Relaxed surfaces of B6Sb (R-3m)

Miller indices refer to the conventional cell with roughly a = 6.4 Å, c = 12.1 Å. A slab's termination, or an adsorbate's site, needn't be the most stable one. Unless it was free, the lattice is the bulk crystal's, which may come from another functional.

A (01-11) slab (84 B and 14 Sb atoms), relaxed in r2SCAN:
98
Lattice="6.4442 0 0 -3.2221 13.2909 0 0 0 25.8744" pbc="T T F"
Sb 3.222 6.862 6.885
B 0 5.811 7.344
B -1.254 9.961 7.515
B 1.254 9.961 7.515
B 0 8.891 7.593
B -0.789 4.513 7.832
B 0.789 4.513 7.832
B -1.477 6.12 8.117
B 1.477 6.12 8.117
B 0 7.274 8.299
Sb 3.222 9.236 8.333
B -1.502 11.265 8.403
B 1.502 11.265 8.403
Sb 3.222 1.581 8.525
B 0 10.398 8.634
B 0 0.499 9.054
B 0 3.696 9.223
B 1.431 4.846 9.372
B 5.013 4.846 9.372
B -2.315 12.372 9.383
B 2.315 12.372 9.383
B 1.462 0.866 9.762
B 4.982 0.866 9.762
B -1.003 6.535 9.838
B 1.003 6.535 9.838
B 0 2.011 9.944
Sb 3.222 3.869 10.055
B 0 5.131 10.328
B 3.222 8.716 10.504
Sb 0 9.746 10.712
B 3.222 11.778 10.922
B 2.248 7.283 10.98
B 4.196 7.283 10.98
B -1.831 12.926 11.012
B 1.831 12.926 11.012
B 1.014 1.33 11.489
B 5.431 1.33 11.489
B -1.858 8.981 11.517
B 1.858 8.981 11.517
B 3.222 10.126 11.691
Sb 0 12.14 11.839
B 3.222 13.233 11.971
B 3.222 3.474 12.188
Sb 0 4.526 12.391
B 3.222 6.562 12.533
B 2.244 2.062 12.655
B 4.2 2.062 12.655
B -1.856 7.714 12.681
B 1.856 7.714 12.681
B 1.856 3.758 13.193
B 4.588 3.758 13.193
B -2.244 9.411 13.22
B 2.244 9.411 13.22
B 3.222 4.91 13.342
Sb 0 6.946 13.483
B 3.222 7.998 13.687
B 0 11.53 13.903
Sb 3.222 12.623 14.036
B 3.222 1.346 14.183
B 1.858 2.491 14.357
B 4.586 2.491 14.357
B -1.014 10.142 14.385
B 1.014 10.142 14.385
B 2.248 4.189 14.895
B 4.196 4.189 14.895
B -1.391 11.837 14.863
B 1.391 11.837 14.863
B 0 12.985 14.953
Sb 0 1.726 15.163
B 3.222 2.756 15.37
B 0 6.341 15.547
Sb 3.222 7.603 15.82
B 0 9.461 15.931
B -1.003 4.937 16.037
B 1.003 4.937 16.037
B -1.462 10.607 16.113
B 1.462 10.607 16.113
B -1.431 6.626 16.502
B 1.431 6.626 16.502
B -0.907 12.391 16.492
B 0.907 12.391 16.492
B 0 7.776 16.651
B 0 10.973 16.821
B 0 1.074 17.24
Sb 3.222 9.891 17.35
B 1.502 0.207 17.472
B 4.942 0.207 17.472
Sb 3.222 2.236 17.542
B 0 4.198 17.575
B 1.477 5.352 17.757
B 4.968 5.352 17.757
B -0.789 6.959 18.042
B 0.789 6.959 18.042
B 0 2.581 18.282
B 1.254 1.511 18.36
B 5.19 1.511 18.36
B 0 5.662 18.531
Sb 3.222 4.61 18.989
